Relaxed point defects in In5SnSb3Te (P1)

Each is one defect in a periodic cell, named by the atoms that it adds and removes. Nearby atoms may have rearranged, and its site needn't be the most stable one. Unless it was free, the lattice is the bulk crystal's, which may come from another functional.

Zn in place of one In atom (In49Sb30Sn10Te10Zn, charge -1), relaxed in r2SCAN+rVV10:
100
Lattice="-6.5511 -14.6709 -0.003 -3.2763 -7.2907 14.6324 -13.0968 7.3082 -7.3228" pbc="T T T"
In -16.488 -4.361 -5.822
In -13.219 2.967 -5.821
Sn -18.032 -6.578 -5.186
Sn -14.749 0.744 -5.172
In -16.447 -8.753 -4.483
In -13.128 -1.389 -4.418
Sb -14.745 -3.624 -3.719
Sb -11.468 3.685 -3.706
In -13.154 -5.878 -3.06
In -9.941 1.377 -3.069
Sb -14.838 -8.025 -2.258
Sb -11.46 -0.84 -2.207
In -19.667 -10.155 -1.576
In -13.126 -10.158 -1.567
In -16.383 -2.811 -1.574
Zn -9.869 -2.848 -1.558
Te -8.267 -12.406 -0.806
Te -18.088 -5.071 -0.81
Te -4.998 -5.075 -0.801
Te -11.472 -4.981 -0.843
Te -14.808 2.252 -0.81
Te -8.262 2.257 -0.804
In -6.55 -14.654 0.015
In -16.377 -7.327 0.012
In -9.858 -7.271 -0.005
In -3.278 -7.31 0.027
In -13.058 -0.005 -0.045
In -6.604 -0.049 0.036
Sb -8.359 -2.2 0.511
Sb -11.527 -9.473 0.649
Sb -14.786 -2.149 0.65
Sb -18.082 -9.492 0.66
Sb -4.978 -9.485 0.658
Sb -1.704 -2.151 0.657
In -13.185 -4.353 1.434
In -16.502 -11.692 1.486
In -9.965 -11.679 1.482
In -6.724 -4.284 1.46
Sn -11.511 -13.896 2.118
Sn -14.752 -6.542 2.121
Sn -8.217 -6.537 2.116
Sn -11.49 0.758 2.119
In -19.737 -8.715 2.833
In -13.182 -8.726 2.828
In -6.643 -8.71 2.825
In -16.439 -1.396 2.819
In -9.863 -1.41 2.767
In -3.36 -1.385 2.834
Sb -14.765 -10.947 3.604
Sb -8.222 -10.942 3.598
Sb -11.482 -3.604 3.583
Sb -4.959 -3.606 3.583
In -19.725 -13.213 4.205
In -13.189 -13.216 4.227
In -6.642 -13.207 4.22
In -16.457 -5.875 4.211
In -9.916 -5.877 4.212
In -3.374 -5.865 4.218
Sb -14.867 -15.354 5.041
Sb -8.304 -15.346 5.063
Sb -18.122 -8.009 5.061
Sb -11.583 -8.012 5.064
Sb -5.034 -8.011 5.063
Sb -14.845 -0.675 5.056
In -13.109 -2.792 5.733
In -6.573 -2.787 5.745
In -16.39 -10.124 5.76
In -9.852 -10.132 5.754
Te -18.092 -12.385 6.508
Te -11.554 -12.382 6.53
Te -14.812 -5.049 6.508
Te -8.269 -5.05 6.511
In -16.372 -14.635 7.33
In -9.832 -14.632 7.337
In -13.108 -7.309 7.345
In -6.565 -7.307 7.34
Sb -11.532 -16.805 7.975
Sb -14.811 -9.476 7.994
Sb -8.276 -9.467 7.993
Sb -11.525 -2.134 7.969
In -6.684 -11.658 8.808
In -9.958 -4.334 8.811
In -3.397 -4.326 8.808
In -13.194 -11.637 8.869
Sn -14.766 -13.855 9.451
Sn -8.24 -13.855 9.473
Sn -11.495 -6.542 9.469
Sn -4.943 -6.537 9.457
In -13.184 -16.032 10.154
In -9.953 -8.751 10.179
Sb -14.763 -18.262 10.916
Sb -8.214 -18.255 10.922
Sb -4.94 -10.917 10.918
Sb -11.595 -10.868 11.062
In -9.966 -13.117 11.525
In -6.649 -5.867 11.545
Sb -11.575 -15.307 12.377
Sb -8.318 -7.991 12.385
In -9.855 -17.426 13.063
In -6.584 -10.105 13.065

One In vacancy (In24Sb15Sn5Te5), relaxed in r2SCAN+rVV10:
49
Lattice="-6.5504 -7.3141 7.314 -9.8226 7.3315 -0.0043 -19.6445 14.6184 -14.6426" pbc="T T T"
Sn -24.591 15.396 -12.525
In -22.993 13.207 -11.82
Sb -17.97 11.208 -11.12
In -26.25 16.202 -10.437
Sb -21.339 13.918 -9.604
Sb -27.852 13.996 -9.585
In -19.685 11.711 -8.921
In -26.131 11.857 -8.778
Te -14.781 9.402 -8.062
Te -21.443 9.593 -8.04
In -19.644 7.428 -7.385
In -26.083 7.516 -7.286
In -22.898 14.288 -7.218
Sb -18.129 12.447 -6.654
Sb -31.149 12.571 -6.699
Sb -24.492 11.868 -6.452
In -29.622 10.311 -5.86
In -16.509 10.264 -5.836
Sn -24.387 8.708 -5.273
Sn -18.025 8.028 -5.177
Sn -11.501 7.978 -5.125
In -16.391 5.817 -4.564
In -22.935 6.231 -4.562
In -10.055 5.667 -4.443
Sb -21.611 10.756 -3.949
Sb -18.109 3.717 -3.693
In -13.256 8.731 -3.093
In -26.247 8.843 -3.098
In -19.741 8.79 -3.084
Sb -14.851 6.548 -2.261
Sb -21.393 6.636 -2.207
In -12.96 4.5 -1.622
In -6.587 4.551 -1.56
In -19.75 4.423 -1.524
Te -14.785 2.293 -0.758
Te -8.24 2.256 -0.802
In -16.385 7.292 -0.004
In -13.145 -0.008 0.059
Sb -18.1 5.127 0.664
Sb -11.419 5.295 0.66
In -16.525 2.914 1.503
In -9.921 3.03 1.486
Sn -11.465 0.795 2.145
In -9.865 -1.387 2.874
Sb -11.5 -3.596 3.599
Sb -14.775 3.7 3.617
In -13.132 1.453 4.272
Sb -14.906 -0.688 5.014
Te -8.308 -4.996 6.465

One interstitial H atom (HIn25Sb15Sn5Te5, charge +1), loosely relaxed in r2SCAN+rVV10:
51
Lattice="-6.5504 -7.3141 7.314 -9.8226 7.3315 -0.0043 -6.5497 -7.3588 -7.3199" pbc="T T T"
In -9.959 -4.396 -5.837
Sn -15.032 1.071 -5.284
Sn -11.529 -6.573 -5.178
H -14.167 -0.481 -4.878
In -9.939 -8.743 -4.496
In -12.926 -1.813 -4.341
Sb -14.845 -3.737 -3.686
Sb -8.275 -3.598 -3.707
In -13.213 -5.967 -3.059
In -9.913 1.443 -3.12
In -6.747 -5.861 -2.994
Sb -8.353 -8.047 -2.256
Sb -14.901 -8.067 -2.242
Sb -5.063 -0.691 -2.245
Sb -11.592 -0.638 -2.183
In -13.148 -10.16 -1.557
In -3.34 -2.808 -1.563
In -16.428 -2.802 -1.545
In -9.883 -2.796 -1.54
Te -18.102 -5.074 -0.831
Te -11.561 -5.062 -0.811
Te -5.025 -5.051 -0.791
Te -8.29 2.249 -0.814
In -16.397 -7.299 0.032
In -9.864 -7.307 0.022
In -6.589 0.008 0.029
In -13.193 0.024 0.064
Sb -18.066 -9.516 0.588
Sb -11.545 -9.485 0.657
Sb -14.832 -2.177 0.672
Sb -8.278 -2.157 0.67
Sb -11.56 5.164 0.656
In -9.98 2.971 1.449
In -13.228 -4.351 1.483
In -19.698 -4.285 1.458
In -6.703 -4.341 1.509
Sn -14.756 -6.562 2.129
Sn -8.242 -6.549 2.133
Sn -11.517 0.779 2.138
In -13.188 -8.741 2.841
In -16.48 -1.383 2.834
In -9.936 -1.396 2.835
Sb -18.044 -3.602 3.623
Sb -11.521 -3.606 3.602
Sb -4.969 -3.594 3.608
In -9.962 -5.884 4.204
In -13.221 1.474 4.213
Sb -14.867 -0.665 5.046
In -13.187 -2.819 5.731
Te -8.316 -5.039 6.481
In -6.663 -7.308 7.248

One interstitial H atom (HIn25Sb15Sn5Te5, charge -1), relaxed in r2SCAN+rVV10:
51
Lattice="-6.5504 -7.3141 7.314 -9.8226 7.3315 -0.0043 -6.5497 -7.3588 -7.3199" pbc="T T T"
In -6.608 -7.378 -7.265
In -9.942 -4.43 -5.778
Sn -11.513 -6.634 -5.204
Sn -14.767 0.714 -5.183
In -9.919 -8.787 -4.477
In -13.197 -1.457 -4.429
Sb -14.789 -3.688 -3.723
Sb -8.192 -3.654 -3.695
In -13.202 -5.954 -3.098
In -6.629 -5.928 -3.078
In -9.838 1.423 -2.975
Sb -8.306 -8.055 -2.254
Sb -14.877 -8.066 -2.231
Sb -11.559 -0.716 -2.238
Sb -5.028 -0.726 -2.234
In -13.112 -10.162 -1.584
In -16.411 -2.861 -1.567
In -9.833 -2.843 -1.543
In -3.289 -2.838 -1.549
Te -18.091 -5.099 -0.782
Te -11.541 -5.099 -0.824
Te -4.973 -5.106 -0.799
Te -8.151 2.373 -0.847
In -9.843 -7.343 0.02
In -13.092 -0.021 0.031
In -6.623 0.076 -0.021
In -16.395 -7.371 0.08
Sb -14.791 -2.197 0.643
Sb -8.199 -2.168 0.644
Sb -11.522 -9.527 0.664
Sb -11.523 5.107 0.688
Sb -18.059 -9.54 0.762
In -9.879 2.892 1.396
In -19.769 -4.392 1.499
In -13.21 -4.387 1.486
In -6.634 -4.353 1.508
Sn -8.207 -6.56 2.115
Sn -11.465 0.741 2.133
Sn -14.774 -6.555 2.167
In -13.172 -8.731 2.834
In -9.883 -1.457 2.812
In -16.499 -1.448 2.784
Sb -11.432 -3.69 3.55
Sb -18.034 -3.674 3.614
Sb -4.895 -3.66 3.627
In -9.881 -5.944 4.246
In -13.174 1.328 4.252
Sb -14.994 -0.687 5.044
H -11.639 -0.606 5.066
In -12.615 -2.088 5.52
Te -8.265 -5.054 6.533

One interstitial P atom (In25PSb15Sn5Te5, charge -3), loosely relaxed in r2SCAN+rVV10:
51
Lattice="-6.5504 -7.3141 7.314 -9.8226 7.3315 -0.0043 -6.5497 -7.3588 -7.3199" pbc="T T T"
In -6.437 -7.18 -7.11
In -9.883 -4.391 -5.641
Sn -11.642 -6.498 -5.189
Sn -14.733 0.849 -4.94
In -13.203 -1.416 -4.418
Sb -14.867 -3.58 -3.632
Sb -8.167 -3.869 -3.436
In -13.262 -5.842 -3.007
In -10.055 1.514 -3.014
In -6.833 -6.365 -2.893
Sb -8.715 -8.521 -2.555
Sb -14.953 -7.973 -2.209
Sb -11.658 -0.684 -2.141
In -3.188 -2.239 -1.614
In -13.224 -10.104 -1.464
In -9.9 -2.796 -1.456
In -16.286 -2.588 -1.351
Te -4.654 -4.43 -0.906
Te -8.354 2.403 -0.777
Te -11.52 -5.15 -0.695
Te -18.097 -5.029 -0.715
P -15.837 -0.087 -0.744
In -9.854 -7.499 -0.211
In -6.591 0.153 -0.1
In -13.409 -0.061 0.04
In -16.436 -7.286 0.121
Sb -8.275 -2.011 0.715
Sb -11.508 5.403 0.698
Sb -18.05 -9.531 0.771
Sb -11.625 -9.469 0.778
Sb -14.399 -2.705 0.84
In -6.578 -4.234 1.166
Sn -7.577 -6.836 1.295
In -10.09 3.095 1.532
In -19.767 -4.279 1.589
In -12.968 -4.795 1.915
Sn -11.694 0.871 2.06
Sn -14.838 -6.793 2.355
In -3.798 -1.556 2.592
In -16.094 -1.537 2.759
In -10.061 -1.265 2.84
In -13.193 -8.921 3.114
Sb -5.244 -3.749 3.622
Sb -18.007 -3.416 3.629
In -9.206 -5.88 3.849
Sb -11.198 -3.681 3.792
In -13.217 1.521 4.313
Sb -11.485 -7.52 4.911
Sb -14.842 -0.643 5.167
In -13.04 -2.761 5.778
Te -8.266 -5.026 6.65

One interstitial P atom (In25PSb15Sn5Te5, charge -1), loosely relaxed in r2SCAN+rVV10:
51
Lattice="-6.5504 -7.3141 7.314 -9.8226 7.3315 -0.0043 -6.5497 -7.3588 -7.3199" pbc="T T T"
In -10.062 -4.284 -5.929
Sn -11.728 -6.448 -5.373
Sn -14.764 0.748 -5.165
In -10.077 -8.55 -4.501
In -13.225 -1.496 -4.542
Sb -8.272 -3.661 -3.798
Sb -14.853 -3.522 -3.463
In -9.948 1.213 -3.376
In -13.296 -5.855 -3.151
In -6.659 -5.888 -3.097
Sb -14.858 -8.069 -2.358
Sb -4.952 -0.795 -2.368
Sb -8.368 -7.984 -2.272
Sb -11.633 -0.819 -2.339
In -13.118 -10.166 -1.626
In -9.851 -2.889 -1.591
In -3.209 -2.862 -1.578
In -16.434 -2.651 -1.35
Te -11.59 -5.101 -0.857
Te -4.975 -5.073 -0.819
Te -18.058 -5.001 -0.801
Te -8.808 1.045 -0.805
In -16.311 -7.24 -0.09
In -6.514 -0.484 -0.075
In -13.137 -14.565 0.013
In -9.881 -7.314 0.005
In -12.985 0.092 0.001
P -7.57 2.95 0.224
Sb -11.517 -9.542 0.606
Sb -18.057 -9.324 0.569
Sb -8.254 -2.54 0.713
Sb -11.606 5.328 0.688
Sb -14.748 -2.007 0.786
In -19.75 -4.37 1.503
In -13.194 -4.268 1.474
In -9.771 3.375 1.518
In -6.598 -4.622 1.591
Sn -14.64 -6.56 1.972
Sn -11.263 1.015 2.003
Sn -8.306 -6.695 2.202
In -9.914 -1.352 2.711
In -13.185 -8.789 2.766
In -16.451 -1.419 2.97
Sb -17.958 -3.715 3.607
Sb -4.881 -3.582 3.575
Sb -11.575 -3.49 3.645
In -13.04 1.51 4.117
In -10.005 -5.785 4.212
Sb -14.823 -0.492 5.071
In -13.294 -2.722 5.805
Te -8.307 -4.997 6.472

One interstitial P atom (In25PSb15Sn5Te5, charge +1), loosely relaxed in r2SCAN+rVV10:
51
Lattice="-6.5504 -7.3141 7.314 -9.8226 7.3315 -0.0043 -6.5497 -7.3588 -7.3199" pbc="T T T"
In -9.891 -4.708 -5.777
Sn -14.666 0.753 -5.265
Sn -11.656 -6.76 -5.066
In -12.995 -1.371 -4.601
In -9.942 -8.853 -4.423
Sb -8.169 -3.702 -3.787
Sb -14.681 -3.548 -3.782
In -6.502 -5.876 -3.137
In -13.348 -5.914 -2.987
In -9.994 1.416 -3.039
Sb -14.864 -8.318 -2.319
Sb -8.28 -7.899 -2.331
Sb -5.081 -0.73 -2.293
Sb -11.551 -0.778 -2.244
In -9.832 -2.93 -1.656
In -16.263 -2.551 -1.662
In -13.076 -10.398 -1.529
In -3.319 -2.81 -1.549
P -17.287 -8.345 -1.414
Te -18.192 -4.57 -0.881
Te -11.549 -5.124 -0.817
Te -4.924 -5.113 -0.804
Te -8.369 2.107 -0.749
In -9.791 -7.336 -0.013
In -6.58 -0.079 0.002
In -9.811 7.243 0.04
In -13.046 -0.001 0.051
In -16.497 -6.585 0.173
Sb -8.178 -2.333 0.522
Sb -17.97 -9.837 0.556
Sb -11.566 -9.442 0.639
Sb -14.755 -2.144 0.664
Sb -11.565 5.145 0.692
In -6.599 -4.449 1.505
In -13.152 -4.31 1.483
In -19.808 -4.236 1.536
In -9.967 2.986 1.556
Sn -8.188 -6.619 2.13
Sn -11.403 0.713 2.172
Sn -14.726 -6.451 2.251
In -9.814 -1.523 2.637
In -13.251 -8.742 2.779
In -16.405 -1.424 2.854
Sb -4.865 -3.794 3.636
Sb -18.038 -3.596 3.634
Sb -11.449 -3.642 3.606
In -9.939 -5.957 4.167
In -13.058 1.26 4.337
Sb -14.807 -0.819 5.12
In -13.214 -3.056 5.753
Te -8.279 -5.236 6.493

One interstitial P atom (In25PSb15Sn5Te5, charge -2, atomic moments summing to 0.5 μB), loosely relaxed in r2SCAN+rVV10:
51
Lattice="-6.5504 -7.3141 7.314 -9.8226 7.3315 -0.0043 -6.5497 -7.3588 -7.3199" pbc="T T T"
In -9.982 -4.339 -5.833
Sn -11.593 -6.524 -5.253
Sn -14.813 0.707 -5.217
In -13.208 -1.508 -4.618
In -10.101 -8.739 -4.484
Sb -8.197 -3.637 -3.74
Sb -14.82 -3.626 -3.631
In -13.221 -5.904 -3.093
In -6.674 -5.946 -3.108
In -9.86 1.365 -2.875
Sb -8.394 -8.046 -2.285
Sb -4.573 -1.05 -2.283
Sb -11.639 -0.777 -2.332
Sb -14.897 -7.944 -2.15
In -13.214 -10.153 -1.658
In -3.099 -3.235 -1.566
In -9.805 -2.789 -1.567
In -16.497 -2.819 -1.52
Te -18.075 -5.167 -0.815
Te -5.015 -5.245 -0.773
Te -11.528 -5.035 -0.843
In -6.285 0.3 -0.38
Te -8.704 2.29 -0.428
In -9.885 -7.334 0.019
In -13.115 -0.133 0.015
In -0.155 -0.012 0.039
Sb -7.92 -1.962 0.38
In -16.083 -7.158 0.471
Sb -11.56 -9.556 0.566
Sb -17.993 -9.415 0.558
Sb -14.929 -2.181 0.722
Sb -11.668 5.175 0.721
In -19.806 -4.415 1.402
In -6.752 -4.329 1.447
In -13.033 -4.141 1.549
In -10.24 3.055 1.8
Sn -8.379 -6.481 2.2
Sn -11.615 0.708 2.219
In -9.393 -0.967 2.541
Sn -14.193 -6.373 2.779
In -16.584 -1.352 2.914
In -12.926 -8.875 2.95
Sb -11.181 -2.955 3.333
Sb -17.955 -3.795 3.466
Sb -4.983 -3.718 3.593
In -10.219 -5.648 4.176
In -13.312 1.268 4.343
P -12.716 -5.397 4.925
Sb -14.935 -0.881 5.171
In -12.992 -2.951 5.647
Te -8.359 -5.044 6.448

One interstitial P atom (In25PSb15Sn5Te5, atomic moments summing to 0.5 μB), loosely relaxed in r2SCAN+rVV10:
51
Lattice="-6.5504 -7.3141 7.314 -9.8226 7.3315 -0.0043 -6.5497 -7.3588 -7.3199" pbc="T T T"
Sb -11.694 -2.712 -6.679
In -9.799 -4.644 -5.824
Sn -14.666 0.75 -5.276
Sn -11.49 -6.729 -5.167
In -13.11 -1.443 -4.555
In -9.941 -8.906 -4.431
Sb -8.161 -3.616 -3.761
Sb -14.711 -3.628 -3.74
In -6.522 -5.832 -3.179
In -13.189 -5.948 -3.112
In -10.005 1.386 -3.064
Sb -8.271 -7.888 -2.362
Sb -11.583 -0.79 -2.26
Sb -5.053 -0.72 -2.3
Sb -14.83 -8.073 -2.158
In -13.056 -10.222 -1.656
In -16.285 -2.566 -1.666
In -9.787 -2.861 -1.571
In -3.309 -2.813 -1.56
P -17.595 -8.415 -1.183
Te -11.512 -5.084 -0.855
Te -18.11 -4.636 -0.87
Te -4.929 -5.109 -0.827
Te -8.436 2.03 -0.745
In -9.789 -7.321 -0.041
In -6.549 -0.079 0.009
In -13.044 0.001 0.046
In -9.832 7.281 0.025
In -16.411 -6.72 0.127
Sb -11.531 -9.458 0.592
Sb -14.762 -2.142 0.649
Sb -8.179 -2.277 0.658
Sb -11.548 5.148 0.677
In -13.143 -4.315 1.442
In -6.573 -4.436 1.509
In -19.78 -4.265 1.49
In -9.985 2.98 1.568
Sn -8.203 -6.588 2.107
Sn -14.713 -6.447 2.242
Sn -11.418 0.703 2.179
In -13.185 -8.707 2.744
In -16.452 -1.424 2.813
In -9.782 -1.447 2.85
Sb -4.814 -3.865 3.646
Sb -18.046 -3.618 3.613
Sb -11.467 -3.632 3.59
In -9.924 -5.92 4.177
In -13.018 1.15 4.406
Sb -14.883 -0.854 5.095
In -13.319 -3.125 5.694
Te -8.209 -5.122 6.443

One interstitial Zn atom (In50Sb30Sn10Te10Zn, charge +2), relaxed in r2SCAN+rVV10:
101
Lattice="-6.5511 -14.6709 -0.003 -3.2763 -7.2907 14.6324 -13.0968 7.3082 -7.3228" pbc="T T T"
In -16.506 -4.366 -5.846
In -13.224 2.977 -5.843
Sn -18.03 -6.58 -5.197
Sn -14.769 0.769 -5.216
In -16.454 -8.751 -4.502
In -13.193 -1.4 -4.527
Sb -14.733 -3.646 -3.749
Sb -11.486 3.706 -3.736
In -13.183 -5.917 -3.104
In -9.912 1.449 -3.13
Sb -14.852 -8.044 -2.273
Sb -11.57 -0.694 -2.305
In -16.431 -2.861 -1.668
In -19.67 -10.121 -1.616
In -13.111 -10.144 -1.591
In -9.854 -2.809 -1.597
Te -8.26 -12.41 -0.815
Te -18.084 -5.094 -0.81
Te -11.516 -5.083 -0.827
Te -4.995 -5.055 -0.821
Te -14.874 2.336 -0.844
Te -8.255 2.254 -0.838
In -13.146 0.147 -0.139
In -6.565 -14.65 0.024
In -16.379 -7.352 -0.012
In -9.821 -7.353 -0.005
In -3.296 -7.306 0
In -6.532 0.03 0.004
Sb -18.102 -9.521 0.647
Sb -11.523 -9.507 0.64
Sb -4.976 -9.483 0.647
Sb -1.704 -2.152 0.642
Sb -14.809 -2.106 0.627
Sb -8.255 -2.134 0.613
In -16.422 -11.642 1.427
In -13.233 -4.455 1.426
In -9.93 -11.682 1.479
In -6.662 -4.307 1.467
Sn -11.477 -13.886 2.123
Sn -8.16 -6.555 2.066
Sn -11.526 0.823 2.112
Sn -14.824 -6.607 2.163
Zn -12.667 -1.623 2.298
In -19.734 -8.714 2.824
In -13.166 -8.748 2.802
In -6.605 -8.738 2.834
In -16.478 -1.365 2.844
In -3.339 -1.38 2.819
In -9.773 -1.372 2.857
Sb -14.771 -10.963 3.607
Sb -8.204 -10.937 3.593
Sb -11.448 -3.653 3.617
Sb -4.939 -3.59 3.582
In -19.77 -13.182 4.246
In -13.159 -13.207 4.214
In -6.634 -13.203 4.203
In -9.815 -6.024 4.22
In -16.484 -5.86 4.248
In -3.382 -5.871 4.178
Sb -8.308 -15.322 5.048
Sb -18.136 -8.01 5.048
Sb -14.837 -15.311 5.113
Sb -11.601 -8.042 5.056
Sb -5.026 -7.997 5.077
Sb -14.836 -0.69 5.061
In -16.409 -10.118 5.741
In -9.834 -10.138 5.742
In -6.565 -2.801 5.732
In -13.115 -2.808 5.783
Te -18.092 -12.382 6.497
Te -11.541 -12.376 6.507
Te -14.81 -5.053 6.504
Te -8.272 -5.049 6.501
In -9.828 -14.619 7.323
In -13.106 -7.3 7.332
In -6.564 -7.3 7.344
In -16.402 -14.614 7.361
Sb -11.543 -16.777 7.955
Sb -14.802 -9.47 7.955
Sb -8.254 -9.469 7.967
Sb -11.509 -2.138 7.98
In -6.673 -11.652 8.8
In -13.221 -11.649 8.797
In -9.943 -4.331 8.81
In -3.427 -4.286 8.812
Sn -8.22 -13.856 9.443
Sn -11.481 -6.539 9.437
Sn -4.949 -6.503 9.447
Sn -14.751 -13.859 9.452
In -13.184 -16.039 10.14
In -9.9 -8.704 10.14
Sb -14.755 -18.262 10.908
Sb -8.226 -18.237 10.908
Sb -11.486 -10.919 10.907
Sb -4.935 -10.914 10.906
In -9.917 -13.185 11.534
In -6.642 -5.856 11.546
Sb -11.574 -15.33 12.358
Sb -8.303 -7.992 12.366
In -9.853 -17.44 13.065
In -6.569 -10.097 13.051

One interstitial Zn atom (In50Sb30Sn10Te10Zn), relaxed in r2SCAN+rVV10:
101
Lattice="-6.5511 -14.6709 -0.003 -3.2763 -7.2907 14.6324 -13.0968 7.3082 -7.3228" pbc="T T T"
In -16.502 -4.386 -5.818
In -13.214 2.977 -5.832
Sn -18.053 -6.593 -5.186
Sn -14.748 0.759 -5.185
In -16.456 -8.751 -4.483
In -13.175 -1.42 -4.485
Sb -14.771 -3.629 -3.709
Sb -11.486 3.705 -3.711
In -13.2 -5.894 -3.089
In -9.926 1.431 -3.092
Sb -14.861 -8.029 -2.256
Sb -11.599 -0.697 -2.252
In -19.661 -10.153 -1.563
In -13.131 -10.143 -1.573
In -16.415 -2.805 -1.57
In -9.874 -2.812 -1.588
Te -8.276 -12.414 -0.804
Te -18.099 -5.076 -0.808
Te -11.551 -5.067 -0.809
Te -5.009 -5.057 -0.816
Te -8.279 2.278 -0.811
Te -14.78 2.281 -0.743
In -6.573 -14.667 0.018
In -16.382 -7.317 0.016
In -9.844 -7.318 0.014
In -13.106 0.007 0.033
In -6.577 0.03 0.004
Sb -8.313 -2.102 0.635
Sb -18.072 -9.486 0.652
Sb -11.541 -9.49 0.658
Sb -4.995 -9.506 0.677
Sb -14.815 -2.153 0.652
Sb -1.726 -2.162 0.658
In -16.504 -11.679 1.487
In -9.994 -11.706 1.463
In -13.228 -4.337 1.482
In -6.731 -4.271 1.5
Sn -11.523 -13.904 2.13
Sn -14.758 -6.55 2.123
Sn -8.228 -6.554 2.142
Zn -5.061 -6.57 2.121
Sn -11.503 0.791 2.146
In -19.74 -8.733 2.807
In -13.188 -8.726 2.833
In -16.463 -1.394 2.827
In -9.927 -1.374 2.846
In -3.359 -1.378 2.838
In -6.738 -8.839 2.863
Sb -14.76 -10.954 3.595
Sb -8.298 -11.05 3.63
Sb -11.494 -3.604 3.6
Sb -4.949 -3.588 3.625
In -6.641 -13.254 4.241
In -19.753 -13.211 4.228
In -13.202 -13.221 4.226
In -16.459 -5.874 4.204
In -9.934 -5.88 4.236
In -3.326 -5.846 4.27
Sb -18.108 -8.031 5.01
Sb -5.052 -8.007 5.04
Sb -8.314 -15.37 5.076
Sb -14.873 -15.346 5.07
Sb -11.595 -8.021 5.07
Sb -14.865 -0.681 5.059
In -16.393 -10.141 5.737
In -13.127 -2.789 5.745
In -9.883 -10.143 5.774
In -6.586 -2.776 5.774
Te -18.1 -12.384 6.512
Te -11.567 -12.398 6.523
Te -14.821 -5.05 6.501
Te -8.278 -5.044 6.519
In -16.395 -14.633 7.342
In -9.845 -14.641 7.338
In -19.615 -7.325 7.299
In -13.12 -7.303 7.339
In -6.564 -7.303 7.328
Sb -11.54 -16.804 7.996
Sb -14.817 -9.477 7.97
Sb -8.265 -9.47 7.975
Sb -11.537 -2.136 7.975
In -13.245 -11.664 8.811
In -6.685 -11.659 8.808
In -9.962 -4.327 8.811
In -3.409 -4.32 8.836
Sn -8.229 -13.868 9.449
Sn -14.781 -13.872 9.462
Sn -11.502 -6.538 9.455
Sn -4.953 -6.535 9.451
In -13.195 -16.042 10.163
In -9.916 -8.708 10.15
Sb -14.776 -18.265 10.92
Sb -8.22 -18.25 10.933
Sb -11.503 -10.927 10.914
Sb -4.946 -10.923 10.918
In -9.93 -13.19 11.532
In -6.651 -5.86 11.54
Sb -11.585 -15.329 12.384
Sb -8.318 -7.989 12.378
In -9.858 -17.444 13.074
In -6.591 -10.106 13.054

One interstitial Zn atom (In50Sb30Sn10Te10Zn, charge +1, atomic moments summing to 0.6 μB), relaxed in r2SCAN+rVV10:
101
Lattice="-6.5511 -14.6709 -0.003 -3.2763 -7.2907 14.6324 -13.0968 7.3082 -7.3228" pbc="T T T"
In -16.503 -4.359 -5.821
In -13.229 2.966 -5.815
Sn -18.028 -6.579 -5.182
Sn -14.768 0.757 -5.183
In -16.455 -8.749 -4.47
In -13.18 -1.408 -4.492
Sb -14.748 -3.634 -3.72
Sb -11.486 3.702 -3.713
In -13.186 -5.903 -3.098
In -9.906 1.446 -3.1
Sb -14.846 -8.034 -2.253
Sb -11.559 -0.7 -2.272
In -19.677 -10.141 -1.585
In -13.119 -10.147 -1.567
In -16.434 -2.83 -1.615
In -9.838 -2.814 -1.58
Te -8.268 -12.403 -0.804
Te -18.098 -5.088 -0.809
Te -11.526 -5.073 -0.82
Te -4.997 -5.072 -0.798
Te -14.834 2.285 -0.811
Te -8.26 2.258 -0.811
In -6.576 -14.649 0.043
In -16.381 -7.327 0.006
In -9.828 -7.327 0.014
In -3.285 -7.313 0.024
In -6.544 0.021 0.019
In -13.11 0.056 -0.043
Sb -14.808 -2.153 0.64
Sb -8.248 -2.15 0.638
Sb -18.098 -9.484 0.651
Sb -11.525 -9.492 0.653
Sb -4.981 -9.479 0.662
Sb -1.707 -2.162 0.66
In -9.945 -11.677 1.491
In -16.453 -11.623 1.47
In -13.222 -4.402 1.454
In -6.667 -4.335 1.492
Sn -11.486 -13.885 2.133
Sn -14.786 -6.582 2.148
Sn -8.207 -6.548 2.119
Sn -11.486 0.822 2.129
In -19.729 -8.709 2.833
In -13.169 -8.736 2.826
In -6.633 -8.725 2.837
In -16.511 -1.39 2.828
Zn -13.095 -1.388 2.833
In -9.845 -1.372 2.835
In -3.351 -1.381 2.834
Sb -14.755 -10.946 3.626
Sb -8.213 -10.942 3.604
Sb -11.479 -3.614 3.61
Sb -4.934 -3.596 3.602
In -13.171 -13.21 4.225
In -6.649 -13.213 4.218
In -16.471 -5.883 4.234
In -9.882 -5.925 4.244
In -3.371 -5.867 4.217
In -19.737 -13.138 4.258
Sb -14.844 -15.333 5.083
Sb -8.312 -15.34 5.063
Sb -18.134 -8.014 5.065
Sb -11.593 -8.027 5.071
Sb -5.038 -7.991 5.064
Sb -14.824 -0.689 5.056
In -16.394 -10.114 5.757
In -9.842 -10.13 5.75
In -13.112 -2.84 5.83
In -6.564 -2.791 5.751
Te -18.076 -12.375 6.529
Te -11.543 -12.377 6.516
Te -14.829 -5.075 6.527
Te -8.258 -5.042 6.527
In -16.372 -14.624 7.347
In -9.834 -14.625 7.333
In -13.103 -7.309 7.349
In -6.563 -7.3 7.338
Sb -11.536 -16.788 7.975
Sb -14.8 -9.472 7.98
Sb -8.259 -9.464 7.977
Sb -11.501 -2.125 8.01
In -13.218 -11.655 8.809
In -6.684 -11.655 8.802
In -9.935 -4.331 8.827
In -3.408 -4.304 8.807
Sn -14.754 -13.862 9.46
Sn -8.226 -13.86 9.453
Sn -11.483 -6.535 9.456
Sn -4.958 -6.5 9.452
In -13.177 -16.034 10.155
In -9.9 -8.702 10.153
Sb -14.753 -18.254 10.929
Sb -8.236 -18.225 10.917
Sb -11.479 -10.921 10.916
Sb -4.951 -10.937 10.928
In -9.915 -13.187 11.546
In -6.647 -5.855 11.557
Sb -11.576 -15.322 12.38
Sb -8.304 -7.994 12.383
In -9.858 -17.433 13.081
In -6.582 -10.108 13.075
